Relaxed structures: amorphous SiO2/HfO2 with an oxide layer of 75% Mo and 25% Ac

Each slab has the added oxide between SiO2 below and HfO2 above. Learned potentials melted, quenched and relaxed it. DFT then relaxed only its middle, for up to 12 steps.

A slab (Ac2Hf24Mo6O117Si24), relaxed in r2SCAN:
173
Lattice="10.5 0 0 0 10.5 0 0 0 30" pbc="T T F"
O 6.755 5.609 5.042
O 3.919 6.022 5.032
O 9.316 6.219 5.049
O 10.026 8.776 5.048
O 8.464 3.611 5.216
O 1.366 6.71 5.214
O 8.96 0.891 5.431
Si 8.218 5.173 5.615
Si 10.4 7.28 5.616
O 2.693 2.35 5.729
Si 5.292 5.45 5.715
O 5.055 3.831 5.783
O 0.951 0.298 5.896
Si 9.948 10.167 5.899
Si 8.991 2.382 6.135
Si 2.692 6.386 6.066
O 4.995 1.237 6.423
Si 4.161 2.634 6.4
O 0.071 2.704 6.407
Si 1.38 1.749 6.494
O 3.12 7.67 6.96
O 5.299 9.043 7.034
O 5.401 6.365 7.082
O 2.547 5.173 7.159
O 8.339 5.241 7.234
O 10.437 7.407 7.247
O 9.418 9.768 7.397
Si 5.199 0.071 7.549
O 8.08 2.36 7.489
Si 4.609 7.704 7.617
O 3.86 3.095 7.923
O 1.715 1.569 8.057
Si 9.597 8.398 8.246
O 6.625 0.3 8.257
O 3.906 0.121 8.528
Si 3.162 4.442 8.487
O 8.208 7.57 8.516
Si 8.342 5.941 8.675
Si 7.586 1.503 8.794
Si 2.565 0.739 9.134
O 4.409 5.149 9.264
O 4.603 7.683 9.256
O 9.72 5.615 9.472
O 8.963 1.181 9.643
O 1.985 4.546 9.609
O 7.198 5.218 9.553
O 1.637 7.213 9.71
O 10.109 8.745 9.724
O 1.863 9.916 9.709
O 6.619 2.218 9.906
O 2.654 1.821 10.329
Si 4.559 6.408 10.285
Si 1.116 8.633 10.271
Si 1.875 5.857 10.585
O 9.717 3.436 10.919
Si 9.754 5.039 10.994
Si 9.412 1.856 11.069
Si 6.981 5.287 11.172
O 3.285 6.233 11.296
O 5.831 6.415 11.292
Si 6.619 2.328 11.541
O 0.33 1.212 11.597
O 0.651 5.585 11.616
Si 1.908 1.668 11.751
O 6.459 3.913 11.821
O 8.455 5.619 11.791
O 1.214 8.613 11.893
O 8.079 1.727 12.015
O 5.381 1.588 12.283
O 2.868 0.581 12.511
O 2.046 3.044 12.613
Si 4.227 1.035 13.292
O 9.314 8.709 13.45
Mo 0.49 8.759 13.597
O 4.836 10.18 14
O 3.721 2.103 14.436
O 0.928 10.349 14.372
O 0.202 2.502 14.466
Mo 1.838 3.068 14.538
O 7.786 3.422 14.666
O 0.996 7.501 14.677
O 1.791 4.694 15.084
O 6.907 8.555 15.199
O 6.381 1.124 15.595
Mo 5.808 9.995 15.602
O 8.899 6.932 15.712
Hf 0.503 0.66 16.155
Mo 8.373 3.157 16.224
O 4.595 4.521 16.15
O 1.951 2.169 16.254
O 9.708 9.406 16.383
O 9.248 1.582 16.501
Mo 8.31 8.341 16.524
O 9.527 4.418 16.608
O 4.492 10.031 16.728
Ac 4.383 2.134 17.004
Ac 0.586 6.327 17.091
O 3.078 6.622 17.196
O 7.059 9.741 17.341
O 1.667 10.149 17.29
O 6.953 3.174 17.396
Mo 4.409 5.541 17.531
O 5.889 6.566 17.498
O 8.444 7.623 18.204
O 3.346 4.215 18.563
O 0.468 1.394 19.143
O 3.004 1.434 19.093
O 5.658 1.363 19.112
O 0.553 4.668 19.085
O 0.673 8.367 19.082
O 8.181 1.387 19.229
O 5.653 4.813 19.173
O 8.227 4.805 19.212
Hf 1.677 10.153 19.255
Hf 7.034 6.48 19.37
O 6.026 8.338 19.431
Hf 6.976 10.2 19.35
Hf 1.751 3.074 19.522
Hf 7.14 3.101 19.536
O 3.513 6.584 20.266
O 3.365 9.797 20.372
O 8.618 9.806 20.475
Hf 4.377 1.303 20.679
Hf 9.625 1.284 20.676
Hf 4.35 4.828 20.741
Hf 9.753 4.894 20.657
O 8.597 6.752 20.67
Hf 4.552 8.203 20.747
Hf 9.999 8.212 20.694
O 3.213 3.136 20.969
O 8.599 3.089 20.977
O 5.776 3.032 21.122
O 0.594 10.118 21.131
O 0.574 3.044 21.166
O 5.888 6.441 21.189
O 0.54 6.504 21.239
O 5.799 10.218 21.154
O 4.661 1.305 22.817
O 9.911 1.31 22.815
O 4.665 4.806 22.818
O 9.914 4.811 22.817
O 4.666 8.311 22.82
O 9.918 8.303 22.818
O 1.936 1.304 23.011
O 7.185 1.306 23.014
O 1.939 4.806 23.013
O 7.189 4.806 23.012
O 1.944 8.305 23.012
O 7.192 8.304 23.013
Hf 0.822 3.055 23.298
Hf 6.071 3.056 23.301
Hf 0.824 6.556 23.302
Hf 6.075 6.555 23.302
Hf 0.824 10.053 23.298
Hf 6.072 10.054 23.302
Hf 3.407 1.304 24.4
Hf 8.656 1.306 24.399
Hf 3.407 4.803 24.401
Hf 8.659 4.806 24.401
Hf 3.41 8.304 24.403
Hf 8.661 8.304 24.402
O 2.258 3.053 24.828
O 4.698 3.055 24.77
O 7.508 3.057 24.829
O 9.949 3.058 24.767
O 2.26 6.555 24.831
O 4.702 6.553 24.771
O 7.512 6.555 24.831
O 9.952 6.555 24.773
O 2.26 10.053 24.827
O 4.702 10.056 24.775
O 7.51 10.054 24.828
O 9.951 10.057 24.766

A slab (Ac2Hf24Mo6O117Si24), relaxed in r2SCAN:
173
Lattice="10.5 0 0 0 10.5 0 0 0 31" pbc="T T F"
O 10.09 9.16 5.404
O 9.346 1.275 5.489
O 10.116 6.56 5.474
O 9.196 4.045 5.62
O 2.081 8.043 5.714
Si 0.441 7.893 5.986
O 7.469 5.895 6.154
Si 9.2 10.285 6.18
Si 9.087 5.543 6.265
O 4.703 9.292 6.304
O 7.614 9.796 6.277
Si 9.341 2.633 6.409
O 5.853 1.203 6.471
O 4.55 5.86 6.461
Si 3.198 8.731 6.786
Si 6.062 10.117 6.816
O 5.995 3.833 6.932
Si 6.083 5.442 6.928
O 0.166 2.857 7.311
Si 6.465 2.39 7.414
O 8.076 2.392 7.389
O 2.293 9.936 7.38
O 0.282 7.858 7.627
O 10.027 10.475 7.586
O 1.754 5.787 7.729
Si 3.392 6.002 7.662
O 9.614 5.577 7.842
O 3.493 7.612 7.939
Si 1.002 10.329 8.28
O 6.267 6.156 8.371
Si 0.398 6.431 8.438
O 6.15 9.936 8.432
O 3.85 4.76 8.632
O 1.461 1.271 8.861
O 6.029 2.026 8.931
Si 0.568 2.601 8.853
O 1.515 3.73 9.478
Si 6.252 0.575 9.616
O 9.696 2.411 9.7
O 0.91 9.549 9.731
Si 3.036 4.102 9.918
Si 6.832 6.006 9.859
O 0.309 6.521 10.016
O 7.223 4.45 10.173
O 8.179 6.891 10.208
O 7.739 0.557 10.303
O 3.798 2.82 10.574
O 5.03 0.412 10.681
Si 8.956 1.523 10.838
O 5.684 6.437 10.909
O 2.874 5.277 11.003
Si 9.522 6.45 11.016
Si 1.056 10.315 11.174
O 2.405 0.702 11.291
Si 3.871 1.394 11.379
O 10.157 0.623 11.488
Si 7.907 4.177 11.639
O 9.333 4.955 11.592
O 8.21 2.595 11.84
O 9.888 7.423 12.25
O 1.288 9.208 12.338
Si 5.831 6.226 12.528
Si 2.835 5.394 12.619
O 6.89 4.925 12.706
O 4.356 1.448 12.918
O 1.948 6.731 12.948
Si 0.772 7.821 12.967
O 4.407 5.647 13.088
O 6.131 7.622 13.22
O 2.451 4.093 13.414
Ac 5.301 9.687 13.978
O 9.673 5.236 14.335
O 7.659 10.383 14.466
O 0.449 8.149 14.562
Ac 4.316 3.312 14.66
O 7.929 2.748 14.802
O 2.735 9.675 15.329
Mo 7.49 1.255 15.579
O 5.679 1.234 15.659
Mo 9.467 4.787 15.934
O 4.91 8.201 15.909
Mo 1.208 9.158 15.902
O 4.914 5.455 15.959
O 2.669 2.873 16.196
O 0.257 0.069 16.309
O 0.017 3.297 16.26
O 7.677 4.919 16.314
O 10.328 6.014 16.858
Mo 4.779 6.851 16.996
O 8.372 1.154 17.149
Si 1.424 3.101 17.122
O 1.251 8.3 17.454
O 3.128 6.591 17.613
O 6.409 6.375 17.915
O 5.668 3.493 18.06
O 1.557 4.429 18.129
Mo 6.973 4.625 18.119
Hf 9.884 0.255 18.304
O 1.212 1.977 18.293
O 8.544 3.823 18.411
O 8.688 9.237 18.401
Hf 1.225 6.426 18.497
O 4.942 8.126 18.646
O 10.023 6.759 19.603
O 9.632 1.525 19.806
Hf 1.846 3.11 19.95
O 3.562 1.907 20.005
O 6.88 4.843 20.041
O 0.076 9.726 20.013
O 6.373 10.127 19.952
O 3.483 4.417 20.101
O 6.869 2.205 20.222
Hf 8.94 8.41 20.203
Mo 5.213 8.778 20.249
O 0.007 4.082 20.339
O 3.578 9.579 20.255
O 1.856 6.549 20.437
O 7.005 7.725 20.388
Hf 5.102 3.129 20.516
Hf 8.642 3.156 20.524
O 1.501 1.82 21.447
O 4.882 7.152 21.359
Hf 10.449 5.723 21.501
Hf 10.393 0.524 21.597
Hf 3.292 0.552 21.618
Hf 3.388 5.766 21.59
Hf 6.886 0.706 21.673
Hf 6.982 6.157 21.654
O 8.87 7.021 21.849
O 8.603 9.772 21.879
O 5.091 1.798 21.989
O 5.195 4.607 22.044
O 8.59 4.596 22.026
O 8.675 1.836 22.052
O 5.251 9.761 22.139
O 1.699 4.691 22.159
O 1.647 9.914 22.178
O 3.419 0.482 23.745
O 6.919 0.486 23.743
O 10.408 0.487 23.741
O 3.418 5.732 23.74
O 6.907 5.737 23.741
O 10.403 5.735 23.738
O 3.411 3.206 23.929
O 6.909 3.21 23.933
O 10.408 3.211 23.931
O 3.416 8.459 23.933
O 6.914 8.46 23.938
O 10.413 8.461 23.927
Hf 1.66 4.325 24.219
Hf 5.16 4.329 24.224
Hf 8.657 4.329 24.222
Hf 1.664 9.577 24.224
Hf 5.167 9.577 24.227
Hf 8.664 9.581 24.225
Hf 3.412 1.744 25.324
Hf 6.911 1.744 25.324
Hf 10.409 1.744 25.323
Hf 3.413 6.991 25.321
Hf 6.913 6.992 25.325
Hf 10.41 6.995 25.318
O 1.661 0.453 25.692
O 5.168 0.453 25.696
O 8.664 0.453 25.698
O 1.66 2.893 25.749
O 1.66 5.702 25.683
O 5.162 5.702 25.697
O 8.658 5.703 25.693
O 1.661 8.142 25.749
O 5.157 2.895 25.753
O 8.659 2.896 25.751
O 5.161 8.143 25.755
O 8.667 8.145 25.751

A slab (Ac2Hf24Mo6O117Si24), relaxed in r2SCAN:
173
Lattice="10.5 0 0 0 10.5 0 0 0 31" pbc="T T F"
O 8.869 8.301 5.443
O 10.175 5.834 5.564
O 0.759 0.532 5.7
O 0.396 3.266 5.746
O 6.502 7.397 5.69
O 6.655 10.052 5.693
O 6.299 2.237 5.829
O 8.28 4 5.844
O 0.887 8.255 6.004
Si 10.03 7.358 6.13
Si 7.415 8.677 6.087
Si 9.808 4.388 6.238
O 5.803 4.938 6.242
Si 6.811 3.659 6.436
Si 0.844 1.93 6.551
Si 6.358 0.833 6.674
Si 0.954 9.727 6.686
Si 6.037 6.415 6.885
O 2.39 1.992 7.114
O 4.859 0.7 7.39
O 2.43 9.941 7.354
O 4.779 7.23 7.527
O 7.738 0.859 7.572
O 9.678 7.114 7.694
O 7.6 8.695 7.729
O 10.159 9.803 7.708
Si 3.263 0.778 7.824
O 10.222 1.77 7.75
O 9.866 4.404 7.853
O 6.827 3.411 8.032
O 7.197 6.24 8.044
Si 9.21 0.554 8.219
Si 8.287 7.394 8.462
O 2.878 5.903 8.594
O 4.265 3.652 8.851
Si 3.914 7.117 8.87
O 1.642 3.708 9.09
Si 0.096 4.156 9.248
Si 5.829 3.386 9.281
O 3.077 0.933 9.427
Si 2.997 4.496 9.381
O 3.041 8.355 9.441
O 8.921 0.309 9.804
O 5.86 1.921 9.937
O 0.086 5.561 10.032
O 8.679 7.408 10.022
O 4.881 6.686 10.109
O 9.942 3.038 10.203
O 6.418 4.415 10.392
Si 10.047 6.884 10.743
O 0.751 7.938 10.797
Si 2.308 8.366 10.908
Si 2.774 0.859 11.022
O 3.235 4.831 10.967
Si 8.555 0.208 11.414
O 1.572 1.898 11.443
O 2.285 9.874 11.447
Si 5.731 1.549 11.509
Si 4.138 6.113 11.455
Si 0.043 2.47 11.613
O 6.962 0.533 11.759
O 4.209 1.047 11.777
O 3.126 7.325 11.887
Si 6.352 4.379 12.015
O 9.488 1.369 12.116
O 8.873 9.323 12.123
O 9.694 6.4 12.279
O 5.885 2.889 12.43
O 5.299 5.558 12.452
O 10.418 3.776 12.611
O 7.811 4.63 12.675
Si 9.379 4.943 13
Ac 9.016 8.277 14.21
O 1.77 2.203 14.512
O 9.41 5.33 14.567
O 3.556 6.652 14.683
O 7.043 6.862 15.127
O 6.161 3.955 15.488
O 0.111 9.169 15.573
O 2.892 9.097 15.733
Hf 7.777 5.117 15.785
Mo 2.14 2.488 16.122
Mo 3.361 7.453 16.157
O 3.921 2.908 16.277
O 7.584 9.172 16.288
O 1.165 3.866 16.642
O 5.15 7.855 16.763
O 1.685 7.08 16.869
O 1.755 0.956 17.001
Mo 5.144 4.242 17.017
O 8.63 6.67 17.014
Mo 6.977 7.715 16.958
O 8.723 3.721 17.139
Hf 1.221 9.45 17.086
O 3.873 5.446 17.18
O 6.436 5.557 17.37
O 9.698 0.938 17.763
Ac 0.126 5.702 18.049
Mo 9.17 2.447 18.385
O 5.712 3.269 18.444
O 2.846 8.933 18.43
O 0.027 8.529 18.527
O 2.88 3.231 18.817
O 6.918 8.058 18.78
O 0.003 3.206 19.168
O 7.916 2.053 19.704
O 7.982 4.822 20.103
O 1.75 5.346 20.074
O 1.253 0.003 20.205
O 4.707 5.041 20.229
O 4.946 10.359 20.195
Mo 3.041 3.943 20.326
Hf 3.065 9.299 20.259
Hf 6.439 3.558 20.37
Hf 10.269 8.994 20.371
O 8.346 9.824 20.423
Hf 6.446 8.922 20.508
O 9.814 7.07 20.884
O 4.498 7.94 20.917
O 4.512 2.732 20.959
O 1.633 8.083 21.189
O 2.072 2.892 21.422
O 6.862 7.316 21.637
Hf 8.361 0.96 21.723
O 9.908 2.125 21.72
Hf 8.354 5.881 21.693
Hf 1.094 1.15 21.847
Hf 1.183 6.243 21.806
Hf 4.971 6.246 21.826
Hf 4.951 1.018 21.855
O 6.721 2.167 21.874
O 3.091 0.083 22.197
O 6.503 4.854 22.256
O 3.08 5.363 22.281
O 10.111 10.132 22.309
O 6.528 10.157 22.293
O 10.118 5.043 22.358
O 1.317 0.942 23.936
O 4.821 0.937 23.936
O 8.325 0.941 23.94
O 1.321 6.193 23.948
O 4.823 6.188 23.945
O 8.328 6.19 23.944
O 1.324 3.665 24.144
O 4.82 3.661 24.134
O 8.325 3.664 24.139
O 1.325 8.912 24.136
O 4.826 8.91 24.13
O 8.329 8.913 24.134
Hf 3.073 4.779 24.432
Hf 6.573 4.779 24.425
Hf 10.075 4.782 24.433
Hf 3.075 10.027 24.416
Hf 6.577 10.028 24.419
Hf 10.076 10.032 24.422
Hf 1.322 2.19 25.526
Hf 4.821 2.19 25.521
Hf 8.323 2.192 25.526
Hf 1.325 7.446 25.531
Hf 4.826 7.444 25.526
Hf 8.327 7.444 25.527
O 3.071 0.897 25.887
O 6.572 0.897 25.892
O 10.073 0.899 25.897
O 6.569 3.339 25.949
O 6.578 6.148 25.897
O 3.075 6.151 25.902
O 10.074 6.152 25.906
O 3.078 8.593 25.949
O 6.576 8.591 25.948
O 3.075 3.338 25.959
O 10.072 3.341 25.958
O 10.076 8.595 25.954

A slab (Ac2Hf24Mo6O117Si24), relaxed in r2SCAN:
173
Lattice="10.5 0 0 0 10.5 0 0 0 30" pbc="T T F"
O 4.819 0.511 5.017
O 2.461 5.691 5.18
O 5.513 8.206 5.169
O 2.208 0.648 5.345
O 7.657 6.452 5.322
O 1.726 8.403 5.284
O 7.354 10.024 5.284
O 10.147 10.12 5.257
O 3.628 3.132 5.371
O 5.112 5.533 5.357
O 10.402 6.494 5.551
Si 5.764 9.775 5.612
Si 3.611 1.467 5.693
Si 3.704 4.766 5.783
Si 6.106 6.777 5.76
Si 1.471 6.856 5.818
Si 1.202 9.896 5.763
Si 8.765 9.824 6.101
Si 8.962 6.721 6.292
O 8.879 8.307 6.697
O 5.441 9.821 7.219
O 8.666 0.412 7.291
O 3.866 1.414 7.294
O 8.414 3.063 7.439
O 3.632 4.993 7.404
O 1.766 6.825 7.427
O 6.324 6.992 7.366
O 1.096 9.805 7.368
O 8.94 5.704 7.572
Si 5.03 0.634 8.11
Si 7.987 1.631 8.088
O 6.371 1.542 8.161
Si 3.048 6.274 8.248
Si 8.961 4.293 8.369
O 4.09 7.516 8.447
O 0.04 3.918 8.729
O 1.173 1.423 8.775
Si 5.64 7.251 8.809
Si 1.04 10.306 8.905
O 4.33 0.401 9.506
Si 1.042 2.862 9.489
O 8.515 1.582 9.616
O 2.582 3.357 9.696
O 8.161 4.51 9.736
O 2.445 5.883 9.678
O 5.873 5.872 9.671
O 10.16 10.086 9.716
O 6.104 8.443 9.787
O 2.014 9.419 9.864
Si 9.004 0.339 10.518
Si 7.222 5.554 10.533
O 7.949 6.985 10.791
O 7.986 9.7 10.87
O 0.504 2.634 11.02
Si 4.331 0.594 11.111
Si 7.102 8.37 11.102
Si 3.311 3.333 11.161
Si 2.033 5.967 11.207
O 4.869 3.673 11.375
Si 2.352 9.046 11.423
O 0.39 5.852 11.476
O 5.788 0.898 11.584
O 3.228 1.754 11.583
O 2.422 7.439 11.715
O 3.795 9.686 11.719
O 9.253 1.009 12.018
O 2.563 4.605 11.953
O 6.996 4.864 11.963
Si 10.364 2.141 12.405
O 1.299 9.698 12.48
O 6.619 8.514 12.602
Si 5.874 3.916 12.655
O 9.657 3.491 13.046
Mo 10.115 5.285 13.051
O 8.772 6.278 13.418
Ac 6.823 0.328 13.509
O 0.815 1.561 13.544
O 6.46 2.73 13.507
O 5.033 4.939 13.69
O 4.21 7.629 13.965
O 0.653 5.632 14.349
Mo 1.519 10.399 14.28
O 3.201 10.358 14.378
Mo 4.97 6.394 14.797
O 0.817 8.969 15.017
O 6.528 6.987 15.287
O 8.601 10.092 15.363
Ac 9.054 7.633 15.569
O 1.351 0.917 16.03
O 6.034 0.567 16.211
O 5.991 4.013 16.321
O 8.551 5.147 16.409
O 3.943 6.246 16.358
O 4.207 9.122 16.706
O 8.228 2.21 16.773
Mo 7.534 3.866 16.997
Hf 8.232 0.172 17.122
Mo 4.982 0.035 17.523
O 7.579 8.728 17.474
O 10.216 7.6 17.658
O 3.635 1.132 17.797
Hf 1.469 0.872 17.894
Hf 3.808 7.484 17.857
O 10.094 0.015 18.133
O 6.544 0.191 18.659
O 10.037 4.182 18.726
O 7.359 4.053 18.838
O 2.197 6.974 18.846
O 5.408 6.838 18.851
O 1.919 9.685 18.969
Hf 0.112 8.599 19.152
O 4.623 9.232 19.163
O 1.595 2.427 19.323
O 7.843 6.637 19.318
Hf 6.758 8.545 19.282
Mo 9.105 5.437 19.625
O 4.952 2.688 19.846
O 8.656 1.916 20.01
O 10.398 6.566 20.14
O 8.725 9.192 20.06
Hf 6.787 2.842 20.466
Hf 10.413 2.882 20.454
O 3.609 4.974 20.556
Hf 3.189 2.82 20.65
Hf 2.022 6.281 20.711
Hf 3.032 9.47 20.716
Hf 5.24 6.244 20.773
O 3.295 0.894 21.006
O 8.938 4.396 21.051
O 3.703 7.559 21.061
Hf 8.695 0.244 21.224
O 1.19 4.344 21.221
O 6.326 7.943 21.221
O 1.267 8.304 21.15
O 0.14 1.017 21.301
O 6.755 0.963 21.335
O 6.256 4.58 21.321
O 2.455 2.775 22.879
O 7.708 2.775 22.897
O 2.451 6.274 22.879
O 7.703 6.279 22.897
O 2.457 9.788 22.88
O 7.712 9.785 22.898
O 5.182 2.777 23.09
O 10.426 2.775 23.084
O 5.177 6.279 23.083
O 10.423 6.274 23.08
O 5.183 9.78 23.089
O 10.428 9.777 23.085
Hf 1.043 1.027 23.366
Hf 6.297 1.028 23.383
Hf 1.039 4.525 23.363
Hf 6.293 4.528 23.379
Hf 1.038 8.026 23.362
Hf 6.292 8.028 23.38
Hf 3.702 2.776 24.47
Hf 8.96 2.773 24.48
Hf 3.701 6.276 24.468
Hf 8.957 6.273 24.479
Hf 3.705 9.78 24.468
Hf 8.962 9.775 24.48
O 2.412 1.032 24.841
O 2.408 4.528 24.836
O 2.409 8.029 24.831
O 4.852 1.027 24.902
O 7.666 1.027 24.859
O 10.109 1.024 24.9
O 4.848 4.53 24.897
O 7.662 4.526 24.853
O 10.105 4.524 24.898
O 4.847 8.027 24.899
O 7.662 8.028 24.854
O 10.105 8.021 24.895

A slab (Ac2Hf24Mo6O117Si24), relaxed in r2SCAN:
173
Lattice="10.5 0 0 0 10.5 0 0 0 30" pbc="T T F"
O 3.032 5.545 5.001
O 1.016 7.548 5.036
O 3.666 2.724 5.078
O 10.329 9.98 5.227
O 8.821 7.913 5.303
O 6.169 8.656 5.426
O 4.324 0.111 5.463
O 1.853 0.997 5.609
O 9.912 2.078 5.723
O 6.963 6.157 5.666
Si 2.386 6.914 5.683
O 3.54 8.05 5.664
Si 10.304 8.427 5.705
Si 3.625 4.202 5.768
Si 3.38 1.358 5.93
Si 0.332 0.782 6.045
Si 7.364 7.682 5.97
Si 4.714 9.126 6.007
O 5.187 4.408 6.135
O 7.902 3.769 6.155
O 10.488 4.592 6.447
Si 6.7 4.818 6.512
Si 9.413 3.357 6.59
O 2.556 3.998 6.991
O 1.871 6.428 7.167
O 10.494 8.426 7.335
Si 1.29 4.928 7.403
O 3.558 1.579 7.537
O 0.295 0.471 7.648
O 7.48 7.823 7.569
O 4.841 9.188 7.609
O 6.757 5.049 8.123
O 9.469 2.91 8.151
Si 10.331 9.633 8.424
O 4.723 3.605 8.751
Si 4.256 2.061 8.893
O 0.834 4.602 8.92
O 8.792 9.748 8.879
O 5.478 0.993 9.022
Si 7.76 8.507 8.992
Si 5.155 9.884 9.052
Si 5.684 4.776 9.324
Si 10.31 3.435 9.398
O 6.429 9.1 9.643
O 0.843 9.164 9.592
O 4.712 5.981 9.799
O 0.613 2.192 10.032
O 8.361 7.366 9.968
O 3.952 9.738 10.1
O 3.256 1.966 10.172
O 9.272 3.984 10.485
O 2.342 7.174 10.492
O 6.589 4.326 10.62
Si 1.906 2.269 10.985
Si 3.781 6.662 10.98
Si 1.168 8.411 11.03
Si 8.021 4.367 11.371
Si 8.972 7.168 11.439
O 0.06 7.202 11.458
O 7.192 0.887 11.645
O 1.954 3.766 11.597
O 4.646 7.845 11.69
Si 3.918 9.315 11.687
O 0.015 9.609 11.857
O 8.322 5.801 12.044
O 2.335 9.09 12.013
O 3.729 5.585 12.243
O 1.643 1.295 12.259
O 8.264 8.243 12.476
O 7.888 3.396 12.677
Si 0.476 0.272 12.808
Si 2.804 4.387 12.81
O 4.53 10.313 12.752
Mo 7.738 1.513 13.082
O 9.592 1.157 13.2
O 3.865 3.359 13.46
O 1.792 4.894 13.998
O 6.359 2.019 14.118
Mo 8.111 8.677 14.22
O 7.432 10.3 14.236
O 1.138 10.35 14.256
Ac 5.813 4.454 14.392
Ac 3.812 1.085 14.572
O 7.082 7.498 14.988
O 9.662 8.799 15.002
O 9.929 4.233 15.346
O 1.965 2.675 15.503
Mo 1.213 4.21 15.659
O 4.971 3.148 16.149
Mo 0.589 10.156 16.082
O 7.72 5.278 16.275
O 5.105 6.156 16.325
O 10.071 0.96 16.379
O 2.25 0.091 16.614
O 4.981 0.424 16.735
O 2.026 5.426 16.686
Mo 6.625 6.477 17.116
Hf 8.933 3.836 17.163
O 7.606 2.447 17.256
O 0.183 8.925 17.331
O 3.445 8.102 17.426
O 0.38 3.48 17.522
Hf 5.684 2.126 17.598
O 7.119 8.138 17.59
Hf 3.798 9.884 18.053
Hf 2.789 6.488 18.374
O 6.555 5.77 18.708
O 5.043 3.677 19.017
O 9.117 4.662 18.99
O 4.275 1.347 19.073
O 2.421 4.45 19.203
O 1.993 9.905 19.182
O 1.25 7.121 19.31
O 5.47 9.544 19.286
O 8.819 9.959 19.314
Hf 0.182 8.777 19.378
Hf 0.454 3.672 19.566
Hf 7.316 8.59 19.648
O 4.239 6.608 19.67
O 1.929 2.203 19.808
O 9.139 7.469 19.825
Mo 3.604 3.172 19.979
O 6.919 1.626 20.208
O 9.972 2.087 20.21
Hf 5.354 0.49 20.804
Hf 8.643 0.821 20.781
Hf 5.545 5.684 20.779
Hf 8.758 5.705 20.786
Hf 2.043 0.475 20.885
O 6.942 7.103 20.959
O 10.476 4.704 21.233
O 0.254 9.895 21.19
O 3.919 4.413 21.296
O 7.186 4.516 21.257
O 7.101 9.813 21.322
O 3.634 9.851 21.319
O 3.785 1.925 21.368
O 1.886 0.512 22.948
O 5.394 0.514 22.943
O 1.883 5.76 22.948
O 5.392 5.759 22.944
O 8.888 5.759 22.948
O 8.896 0.509 22.952
O 1.887 3.235 23.137
O 5.39 3.238 23.137
O 8.887 3.231 23.137
O 1.891 8.488 23.14
O 5.395 8.489 23.128
O 8.897 8.484 23.14
Hf 0.136 4.354 23.43
Hf 3.637 4.356 23.43
Hf 7.141 4.356 23.431
Hf 0.144 9.607 23.437
Hf 3.644 9.607 23.426
Hf 7.147 9.607 23.426
Hf 1.889 1.771 24.529
Hf 5.391 1.772 24.526
Hf 8.889 1.77 24.533
Hf 1.888 7.021 24.529
Hf 5.391 7.024 24.521
Hf 8.89 7.019 24.53
O 0.144 0.482 24.909
O 3.645 0.483 24.894
O 7.141 0.483 24.896
O 0.138 5.73 24.9
O 3.639 5.735 24.894
O 7.141 5.734 24.9
O 0.137 2.923 24.957
O 3.638 2.924 24.957
O 7.139 2.925 24.961
O 0.141 8.172 24.965
O 3.644 8.174 24.951
O 7.139 8.175 24.952
